Relaxed structures: amorphous Ge43As17Se40

A learned potential made each cell by melting and quenching, and DFT then relaxed it at 0 K.

A cell of the glass, with its volume free (As16Ge42Se39), relaxed in r2SCAN+rVV10:
97
Lattice="13.7358 0 0 0 13.7358 0 0 0 13.7358" pbc="T T T"
Ge 7.79 9.605 0.277
Se 3.826 13.599 0.52
As 8.102 2.837 0.648
Se 3.627 3.778 0.564
Se 2.517 10.356 0.673
Ge 1.314 12.959 1.49
Se 6.831 12.992 1.64
Se 10.745 9.09 1.748
Se 0.102 1.447 1.89
Ge 0.647 7.78 1.934
Ge 8.664 0.834 2.026
Ge 11.092 13.698 2.011
Se 12.667 6.219 2.339
As 6.331 8.028 2.385
Ge 7.979 10.99 2.384
Se 13.197 11.489 2.529
Se 2.62 6.405 2.682
Ge 10.422 11.281 2.8
Se 7.104 5.873 3.111
Ge 4.156 8.093 3.595
As 0.382 9.601 3.632
Ge 11.461 7.928 3.78
Ge 4.811 13.175 3.831
As 2.796 10.136 4.044
Se 4.249 2.009 4.089
Se 6.918 9.627 4.113
Se 0.64 3.79 4.282
Ge 8.363 1.492 4.449
Se 10.908 0.815 4.533
Ge 8.967 6.687 4.502
Ge 1.693 13.234 4.538
Se 9.997 4.449 4.784
Ge 1.959 5.622 4.938
Ge 1.938 1.958 5.166
Se 10.381 10.762 5.206
Se 6.898 13.448 5.316
Ge 5.004 7.199 5.81
Se 3.972 5.029 5.983
Se 0.683 7.273 6.038
Ge 11.461 12.724 5.994
Ge 2.202 9.166 6.221
Se 3.58 12.844 6.228
Ge 11.809 5.305 6.34
Ge 5.003 1.258 6.448
Ge 7.363 6.56 6.479
As 0.152 12.839 6.488
Ge 8.919 2.927 6.552
Se 6.969 4.309 7.14
Se 11.874 3.1 7.348
Ge 0.546 10.585 7.41
Se 4.137 8.681 7.493
As 2.39 2.29 7.586
Se 12.263 9.337 7.754
Ge 8.537 12.294 7.907
Se 10.776 13.17 8.171
Se 10.566 6.574 8.447
As 1.375 4.368 8.451
Ge 1.345 0.205 8.551
Ge 8.353 7.501 8.606
Ge 6.563 1.396 8.928
Ge 8.738 9.929 9.074
Ge 12.921 3.718 9.408
Se 1.372 10.466 9.664
Se 6.368 10.451 9.694
Se 4.492 0.184 9.83
As 4.715 5.6 9.802
Se 13.168 1.264 9.891
Ge 13.182 9.067 9.952
Se 8.199 13.568 10.098
Ge 2.81 4.199 10.457
Se 0.014 6.852 10.533
Se 9.427 3.278 10.599
As 3.508 7.614 10.622
Ge 11.499 5.611 10.712
Ge 7.041 3.051 10.828
Ge 3.29 1.851 11.045
As 7.563 6.979 11.059
Ge 5.708 8.633 11.13
Ge 9.733 9.665 11.37
Se 12.013 10.246 11.649
Ge 6.585 12.346 11.598
Ge 0.964 1.179 11.769
As 6.087 5.15 11.801
Ge 3.143 11.916 12.466
Se 0.67 12.695 12.599
As 6.842 1.522 12.749
Se 8.847 11.477 12.736
Ge 10.039 2.676 12.837
As 1.983 4.861 12.756
Se 11.203 0.554 12.852
As 9.068 7.733 12.877
As 3.243 6.967 13.035
Ge 4.454 1.885 13.15
As 1.301 8.56 13.333
Se 5.505 9.605 13.263
Ge 13.089 1.989 13.479
Se 11.904 4.078 13.452

A cell of the glass, with its volume free (As18Ge44Se41), relaxed in r2SCAN+rVV10:
103
Lattice="13.9025 0 0 0 13.9025 0 0 0 13.9025" pbc="T T T"
Ge 11.3 2.54 0.006
As 11.929 6.021 0.03
Se 9.098 7.401 0.09
Se 5.234 7.942 0.24
Ge 7.421 9.141 0.507
Ge 3.642 12.493 0.493
As 7.832 1.521 0.595
As 13.42 7.86 0.867
Ge 10.02 10.867 0.952
Se 1.84 0.036 1.095
Se 2.747 10.357 1.057
Se 5.857 12.747 1.216
Ge 7.847 4.97 1.491
Ge 0.548 11.756 1.506
Se 11.162 13.122 1.487
Ge 4.057 2.366 2.104
As 6.553 2.905 2.236
Ge 3.358 4.828 2.21
Ge 9.536 0.93 2.391
Se 11.14 2.7 2.413
Se 0.829 4.611 2.542
Se 3.232 7.238 2.864
Se 11.093 9.829 2.91
As 7.054 8.813 3.009
Ge 7.364 6.41 3.506
Ge 11.756 5.876 3.604
Ge 5.599 12.79 3.745
Ge 1.345 6.468 4
Se 4.637 10.481 3.979
Se 8.078 12.122 3.968
Ge 9.215 9.023 4.059
Se 3.988 1.684 4.471
Ge 6.401 1.761 4.48
Se 13.305 7.713 4.526
Ge 8.724 0.509 4.817
As 9.534 6.738 4.763
Ge 0.835 3.266 4.886
Se 1.375 12.752 4.869
Se 5.861 5.802 5.282
Se 12.392 4.186 5.375
Ge 3.094 11.304 5.522
Se 9.208 3.705 5.582
Ge 8.262 10.476 5.784
Ge 6.843 3.696 5.984
Se 1.877 5.37 6.081
As 11.909 11.834 6.148
Se 2.126 9.198 6.196
As 11.312 0.287 6.573
As 6.167 9.378 6.647
Ge 13.39 6.027 6.836
Se 4.434 12.851 6.846
Se 13.459 1.306 7.033
Ge 9.166 6.964 7.25
Ge 1.021 13.331 7.238
Ge 10.009 10.878 7.44
Se 10.904 8.603 7.742
Se 3.174 2.467 7.812
Se 7.194 0.558 7.937
As 9.559 4.53 7.851
As 13.567 11.404 7.918
Ge 5.556 11.183 8.206
As 7.084 4.351 8.388
Ge 2.701 8.472 8.388
As 7.351 8.211 8.557
As 3.894 6.313 8.654
Ge 2.962 0.14 8.803
Se 13.66 4.288 8.921
Ge 10.965 13.794 8.979
Se 0.487 8.304 9.223
Se 3.64 10.419 9.508
Ge 7.22 2.213 9.631
Ge 1.936 3.377 9.594
As 9.451 11.909 9.63
Ge 7.023 12.666 9.577
Se 12.829 12.572 9.877
Se 11.148 2.01 10.066
Ge 5.579 7.287 10.167
Ge 0.405 6.198 10.363
Ge 8.822 9.235 10.51
As 2.776 5.448 10.702
Se 10.307 5.515 10.714
Se 1.24 1.555 10.975
Ge 9.092 1.897 11.278
Se 5.451 1.972 11.267
Se 11.66 9.043 11.31
As 6.717 5.447 11.396
Ge 12.179 6.728 11.616
Ge 8.633 6.979 11.656
Ge 4.79 9.127 11.779
Se 7.042 10.304 11.938
Se 3.662 12.758 12.006
Ge 6.21 13.522 11.958
Se 9.261 13.622 12.321
Ge 3.102 1.346 12.598
Ge 2.004 9.849 12.556
Se 13.804 11.311 12.992
Ge 11.673 0.101 13.054
Se 1.239 7.588 13.142
As 9.031 3.387 13.271
Se 13.144 4.017 13.292
Ge 12.051 9.712 13.614
Se 3.783 4.693 13.71
Ge 5.979 5.684 13.761

A cell of the glass, with its volume free (As16Ge42Se39), relaxed in r2SCAN+rVV10:
97
Lattice="13.6045 0 0 0 13.6045 0 0 0 13.6045" pbc="T T T"
As 9.461 13.027 0.035
As 3.096 11.559 0.083
As 9.809 8.875 0.193
Ge 12.293 9.29 0.413
As 7.089 12.45 0.481
Se 6.348 5.786 0.631
Ge 0.515 2.774 0.745
Ge 9.972 4.203 1.061
Se 2.022 0.893 1.333
Se 13.026 7.311 1.433
As 12.922 11.494 1.466
Se 6.007 1.467 1.81
Se 5.83 8.926 1.813
Se 1.618 4.564 1.936
Ge 10.56 11.946 2.004
Ge 1.92 7.555 2.175
Ge 7.292 10.72 2.216
As 9.546 9.782 2.457
Se 9.842 2.413 2.636
Se 9.857 6.027 2.64
Se 2.417 10.007 2.865
Ge 6.696 5.334 3.075
Ge 5.211 3.317 3.152
Ge 1.104 13.198 3.234
Ge 2.718 2.857 3.348
Se 10.125 13.094 4.007
Se 4.592 6.335 4.057
Ge 5.61 8.456 4.115
Se 13.449 1.626 4.152
Ge 10.045 4.214 4.181
Se 6.65 11.951 4.191
Ge 13.379 7.322 4.331
Se 12.655 9.897 4.566
Se 3.133 0.333 4.765
Se 12.276 4.452 5.039
Se 7.853 8.172 4.999
Ge 1.424 10.113 4.997
Ge 12.199 13.38 5.309
Ge 5.124 10.538 5.371
Ge 6.057 2.741 5.453
Se 2.33 3.947 5.854
As 8.047 4.298 5.924
Ge 3.04 11.813 5.902
As 11.543 6.623 6.03
Se 2.004 7.947 6.001
Ge 1.388 1.576 6.253
Se 6.748 0.706 6.468
Se 10.65 1.481 6.587
Ge 7.306 6.591 6.654
Ge 11.576 9.431 6.876
Ge 4.504 3.978 6.979
Se 10.023 11.453 7.125
As 4.991 6.353 7.595
Se 6.034 10.004 7.567
Ge 11.172 3.625 7.86
Se 12.711 6.315 8.125
Ge 0.814 7.993 8.124
Se 3.012 12.587 8.116
Se 13.498 10.18 8.197
As 8.61 3.529 8.268
Se 8.809 7.395 8.318
Ge 10.77 13.421 8.292
Ge 6.963 1.489 8.799
Se 4.08 2.659 8.93
Ge 4.443 10.924 9.077
Se 12.876 0.09 9.353
Ge 8.693 11.057 9.37
Ge 8.046 5.577 9.617
Se 8.968 0.06 9.796
As 2.479 7.346 9.819
Ge 12.154 2.365 9.901
As 5.698 6.148 9.961
Se 0.597 3.772 10.266
As 2.664 9.743 10.265
Se 10.783 10.416 10.464
Se 5.644 12.564 10.576
Ge 5.135 3.896 10.72
Se 2.234 0.676 11.024
Ge 12.78 5.55 11.49
Se 9.183 5.888 11.635
As 7.057 2.576 11.72
Se 13.51 9.274 11.925
Ge 1.141 11.778 11.872
Se 11.031 2.192 12.002
Ge 1.142 7.123 11.994
Se 6.072 8.957 12.002
Ge 7.104 11.049 12.037
Ge 1.781 2.755 12.18
Ge 9.582 10.893 12.403
Ge 4.063 13.424 12.384
Ge 3.757 9.513 12.485
As 3.812 4.023 12.8
Se 12.829 12.798 13.084
Ge 7.963 4.436 13.166
Ge 5.17 1.972 13.255
Ge 12.076 3.888 13.335
As 3.092 7.351 13.466

A cell of the glass, with its volume free (As18Ge44Se41), relaxed in r2SCAN+rVV10:
103
Lattice="14.0452 0 0 0 14.0452 0 0 0 14.0452" pbc="T T T"
Se 3.212 10.721 0.021
Ge 1.843 4.774 0.211
As 9.487 4.119 0.418
As 2.972 6.925 0.58
Se 13.196 10.167 0.597
Ge 5.065 9.151 1.06
Ge 10.708 6.176 1.152
Ge 0.532 7.974 1.182
As 9.109 8.07 1.201
Ge 0.54 1.893 1.444
Se 6.751 11.159 1.382
Ge 1.505 11.973 1.415
Ge 5.223 13.004 1.699
Ge 6.512 5.205 1.778
Ge 10.821 13.841 1.779
As 7.811 3.058 1.908
Se 10.093 11.573 1.871
Se 2.376 3.937 2.443
Ge 4.065 5.682 2.442
Ge 11.411 9.497 2.485
Se 13.155 13.917 2.503
Se 12.722 6.616 2.621
Se 3.452 12.034 3.022
Se 5.941 0.703 3.126
Se 1.472 8.914 3.273
Se 7.792 6.208 3.546
Ge 8.106 11.875 3.587
Se 9.91 0.898 3.729
As 8.745 4.004 3.982
Ge 3.112 7.395 4.109
Se 12.964 3.429 4.198
Ge 12.191 1.221 4.344
Se 8.528 9.547 4.437
Se 5.192 8.54 4.525
Ge 4.089 14.003 4.64
Se 4.705 3.745 4.734
Se 12.441 9.931 4.744
Ge 12.559 7.583 4.873
Se 10.475 6.569 5.443
Se 5.839 12.35 5.511
Ge 6.936 3.75 5.691
As 14.036 6.046 6.137
Ge 4.952 10.263 6.13
As 2.305 6.894 6.405
Se 12.807 0.658 6.522
Ge 13.524 3.055 6.539
Ge 3.368 4.629 6.586
Ge 8.74 10.155 6.681
As 6.992 5.882 6.908
Se 2.757 10.389 6.976
Se 9.087 12.448 7.08
Se 7.078 1.869 7.179
As 1.832 2.798 7.354
Ge 10.562 6.953 7.772
Se 3.673 0.038 7.851
Se 6.583 9.736 7.885
As 11.898 3.962 8.129
Se 10.335 9.298 8.213
As 5.068 5.181 8.321
As 12.909 6.232 8.402
Ge 6.949 12.295 8.392
As 8.755 5.383 8.653
Ge 2.902 12.025 8.715
Ge 5.827 2.889 8.946
Se 0.55 12.195 9.004
As 1.447 3.858 9.554
Ge 4.157 1.242 9.86
Ge 10.395 12.311 9.961
Se 9.098 0.488 10.053
Se 7.498 6.916 10.12
Se 12.539 0.757 10.341
Ge 13.087 3.344 10.28
As 4.386 11.278 10.505
Se 8.11 11.273 10.667
Se 7.381 3.109 10.767
Se 12.846 9.58 10.788
As 2.141 2.004 11.042
As 4.238 5.191 11.183
Se 2.23 8.222 11.161
Se 10.872 5.896 11.274
Ge 0.185 11.511 11.266
Ge 4.985 13.525 11.392
Ge 10.693 2.074 11.491
Ge 7.479 13.446 11.514
Ge 6.596 5.096 11.788
Ge 2.437 10.505 11.802
Ge 9.074 7.26 12.033
Ge 3.984 7.242 12.448
Se 11.042 12.305 12.532
Ge 13.217 13.533 12.48
Ge 3.309 3.493 12.69
Ge 13.951 4.627 12.726
Se 5.888 8.644 12.761
Ge 12.07 8.853 12.945
Ge 12.249 6.398 13.246
As 9.656 9.36 13.2
Ge 10.322 0.405 13.425
Ge 4.312 0.102 13.722
Se 7.935 0.143 13.71
Se 5.03 2.374 13.91
Ge 7.914 6 13.853
Se 1.903 14.027 13.94
Se 12.851 2.807 14.013

A cell of the glass, with its volume free (As16Ge42Se39), relaxed in r2SCAN+rVV10:
97
Lattice="13.6645 0 0 0 13.6645 0 0 0 13.6645" pbc="T T T"
As 6.928 1.573 0.229
Se 4.838 0.389 0.328
Se 9.208 10.46 0.752
Se 1.357 8.908 0.956
Se 11.616 6.721 1.103
Ge 1.608 11.488 1.248
Se 4.939 4.678 1.269
Se 8.745 0.503 1.501
Se 12.682 12.218 1.473
Ge 13.562 0.804 1.554
Ge 6.972 6.358 1.888
Ge 6.454 3.066 2.161
Se 12.137 2.497 2.269
Ge 13.475 7.554 2.319
Se 8.406 4.345 2.521
Se 1.275 5.73 2.768
Se 4.266 8.136 2.871
Se 6.099 11.184 2.914
Se 1.604 0.933 3.218
Se 1.856 10.799 3.612
Se 8.883 8.145 3.801
Se 12.69 8.941 4.051
Se 9.829 12.343 4.055
Ge 2.907 6.741 4.204
Ge 5.857 1.845 4.302
Ge 0.043 2.841 4.264
Se 11.587 5.301 4.428
Ge 6.321 13.008 4.435
Ge 4.524 10.041 4.465
Ge 7.07 6.646 4.768
Ge 10.892 7.54 4.828
Ge 12.131 12.692 4.818
As 9.988 2.049 4.942
Se 4.199 4.845 4.892
Ge 1.254 12.709 4.97
As 3.629 1.491 5.381
As 4.157 12.724 5.671
As 12.11 1.29 5.846
As 8.29 12.576 5.919
Se 1.746 7.723 6.02
Ge 10.328 4.174 6.102
Ge 6.968 2.923 6.282
Se 6.52 8.636 6.336
As 8.139 5.115 6.597
Se 12.199 11.174 6.789
As 8.703 1.204 6.877
Ge 3.689 4.695 7.231
Se 10.986 7.524 7.197
Se 1.451 3.795 7.495
Se 1.983 10.89 7.624
Ge 4.16 1.398 7.792
Ge 3.109 7.009 7.841
As 5.326 12.924 7.893
Se 11.62 4.093 8.138
Ge 10.734 9.694 8.169
Ge 11.709 1.71 8.287
As 5.526 3.326 8.257
Ge 5.212 8.174 8.269
Se 8.429 10.038 8.633
Ge 0.001 11.728 8.759
Ge 2.102 2.067 9.007
Ge 8.385 6.092 9.09
Ge 3.659 11.598 9.18
Ge 0.073 0.61 9.328
As 1.307 6.89 9.542
Se 5.993 6.348 9.598
Ge 12.725 9.503 9.686
Ge 7.457 0.658 9.984
Ge 9.958 1.104 10.025
As 5.336 9.939 9.988
Se 10.848 12.483 10.02
Se 8.571 3.935 10.504
As 1.69 9.077 10.664
Ge 9.011 11.022 10.729
Se 3.216 3.209 10.9
Se 11.06 6.489 11.007
Se 2.541 12.618 11.001
Ge 2.2 5.365 11.259
Ge 6.595 2.6 11.451
Ge 13.089 0.679 11.718
Ge 3.887 8.928 11.708
Se 11.241 2.198 11.844
As 7.589 12.635 11.814
As 12.075 10.146 12.004
Ge 4.894 12.311 12.17
Ge 5.822 5.172 12.439
As 9.782 9.269 12.419
Ge 9.583 5.058 12.546
Ge 0.227 8.62 12.554
Se 0.473 4.613 12.707
Ge 12.723 6.503 12.662
Se 3.694 6.708 12.747
Ge 11.832 12.49 12.746
Se 7.687 6.766 13.017
Se 1.161 1.2 13.248
Ge 9.412 12.654 13.476
Se 4.405 10.273 13.591

A cell of the glass, with its volume free (As18Ge44Se41), relaxed in r2SCAN+rVV10:
103
Lattice="14.1752 0 0 0 14.1752 0 0 0 14.1752" pbc="T T T"
Ge 8.269 12.882 0.103
Ge 3.507 3.916 0.212
Ge 11.315 5.735 0.271
Se 13.742 4.058 0.506
Se 5.75 12.733 0.545
Se 1.757 7.27 0.604
Se 12.999 11.479 0.594
Ge 4.306 6.269 0.942
As 8.375 2.215 1.005
Ge 1.236 0.312 1.134
Ge 1.474 2.77 1.105
Se 8.447 10.643 1.108
Ge 4.981 0.729 1.27
Ge 3.041 10.559 1.78
Ge 13.369 13.367 1.975
As 8.862 0.119 2.205
Se 9.67 5.75 2.244
Se 5.273 9.33 2.174
Se 12.81 7.914 2.486
As 6.389 2.298 2.56
Se 11.927 2.572 2.575
Ge 11.294 0.3 2.704
Ge 9.724 3.444 2.658
Ge 6.531 11.49 2.745
Ge 3.117 0.071 2.76
Ge 0.796 7.099 2.853
Se 4.187 5.877 3.314
Ge 1.346 2.796 3.552
Se 1.998 9.059 3.634
Se 3.561 12.117 3.702
Se 10.633 11.499 3.968
As 7.491 0.787 4.246
Ge 11.338 6.897 4.209
Ge 4.375 8.121 4.292
As 3.477 1.888 4.417
Ge 0.784 5.06 4.421
As 13.964 13.101 4.371
Ge 8.865 2.791 4.866
As 11.582 13.479 4.96
As 14.137 1.335 5.062
Se 12.749 5.145 5.244
Se 7.681 4.774 5.4
Se 8.049 9.73 5.896
Ge 10.356 10.403 6.09
As 2.132 0.938 6.269
Se 2.354 5.161 6.3
Se 11.858 8.604 6.305
Ge 1.678 8.06 6.519
Se 10.489 2.265 6.563
Se 1.166 10.686 6.658
Se 5.966 1.939 7.026
Se 5.266 12.265 6.999
Ge 1.81 3.096 7.454
Ge 7.015 4.015 7.539
Ge 7.226 11.07 7.693
As 8.782 12.991 7.708
As 3.884 8.63 7.76
As 11.05 12.084 7.792
Ge 13.307 9.817 7.932
Se 13.814 3.164 8.34
Ge 9.177 3.117 8.375
Se 0.147 7.567 8.525
Se 7.814 7.357 8.706
Ge 2.478 10.427 8.673
Ge 5.894 5.791 8.96
Ge 4.772 13.416 9.067
Ge 5.129 1.712 9.271
Se 10.448 4.928 9.282
Ge 0.25 0.991 9.432
Se 3.266 3.217 9.375
Ge 6.854 9.359 9.527
As 3.596 7.372 9.863
Se 2.749 12.492 9.875
Se 11.179 8.564 10.001
Ge 11.396 10.992 10.039
Se 12.115 0.292 10.117
Ge 8.52 13.388 10.074
Ge 1.484 8.739 10.168
Se 9.065 1.585 10.372
As 13.703 11.537 10.791
Se 6.326 12.875 10.875
Se 4.96 9.041 10.979
Se 6.743 4.743 11.128
Ge 9.106 5.476 11.199
Ge 6.668 2.145 11.417
Se 13.324 5.932 11.605
As 8.07 10.033 11.607
As 9.74 11.886 11.651
Se 0.604 2.031 11.781
Ge 2.738 0.687 11.858
Ge 12.552 8.156 11.901
As 0.285 9.621 12.149
Ge 8.974 7.803 12.191
Se 2.702 4.841 12.272
Ge 12.537 1.075 12.44
Ge 13.565 12.913 12.875
Se 9.889 4.243 13.022
Ge 0.765 5.579 13.333
As 4.498 1.923 13.36
Se 1.895 13.071 13.448
Se 10.867 8.226 13.681
Se 7.313 7.352 13.83
Ge 6.534 9.674 13.795
